Relaxed crystal structures

Mn5FeCo4 (P4/mmm), relaxed in r2SCAN:
{"group": "P4/mmm", "cell": {"a": 2.89, "c": 14.207}, "sites": [["Mn", "1a", 0, 0, 0], ["Mn", "2g", 0, 0, 0.1969], ["Mn", "2g", 0, 0, 0.3939], ["Fe", "1d", 0.5, 0.5, 0.5], ["Co", "2h", 0.5, 0.5, 0.0978], ["Co", "2h", 0.5, 0.5, 0.2995]]}

Mn2Co (I4/mmm), relaxed in r2SCAN:
{"group": "I4/mmm", "cell": {"a": 2.974, "c": 8.511}, "sites": [["Co", "2a", 0, 0, 0], ["Mn", "4e", 0, 0, 0.3385]]}

Mn6Co5Ga (Cmmm), relaxed in r2SCAN:
{"group": "Cmmm", "cell": {"a": 4.099, "b": 12.304, "c": 5.844}, "sites": [["Mn", "4k", 0, 0, 0.2326], ["Mn", "8n", 0, 0.3274, 0.2436], ["Co", "2b", 0.5, 0, 0], ["Co", "4i", 0, 0.1653, 0], ["Co", "4j", 0, 0.1639, 0.5], ["Ga", "2c", 0.5, 0, 0.5]]}

Mn5Co3 (Cmmm), relaxed in r2SCAN:
{"group": "Cmmm", "cell": {"a": 8.179, "b": 5.862, "c": 4.084}, "sites": [["Mn", "2a", 0, 0, 0], ["Mn", "4e", 0.25, 0.25, 0], ["Mn", "4j", 0, 0.2642, 0.5], ["Co", "2b", 0.5, 0, 0], ["Co", "4h", 0.2458, 0, 0.5]]}

Mn5Co3 (P4/mmm), relaxed in r2SCAN:
{"group": "P4/mmm", "cell": {"a": 2.94, "c": 11.332}, "sites": [["Co", "1a", 0, 0, 0], ["Mn", "2h", 0.5, 0.5, 0.1223], ["Mn", "2g", 0, 0, 0.2563], ["Co", "2h", 0.5, 0.5, 0.3761], ["Mn", "1b", 0, 0, 0.5]]}

Mn8Co (I4/mmm), relaxed in r2SCAN:
{"group": "I4/mmm", "cell": {"a": 3.055, "c": 27.049}, "sites": [["Co", "2a", 0, 0, 0], ["Mn", "4e", 0, 0, 0.4503], ["Mn", "4e", 0, 0, 0.1048], ["Mn", "4e", 0, 0, 0.338], ["Mn", "4e", 0, 0, 0.2202]]}
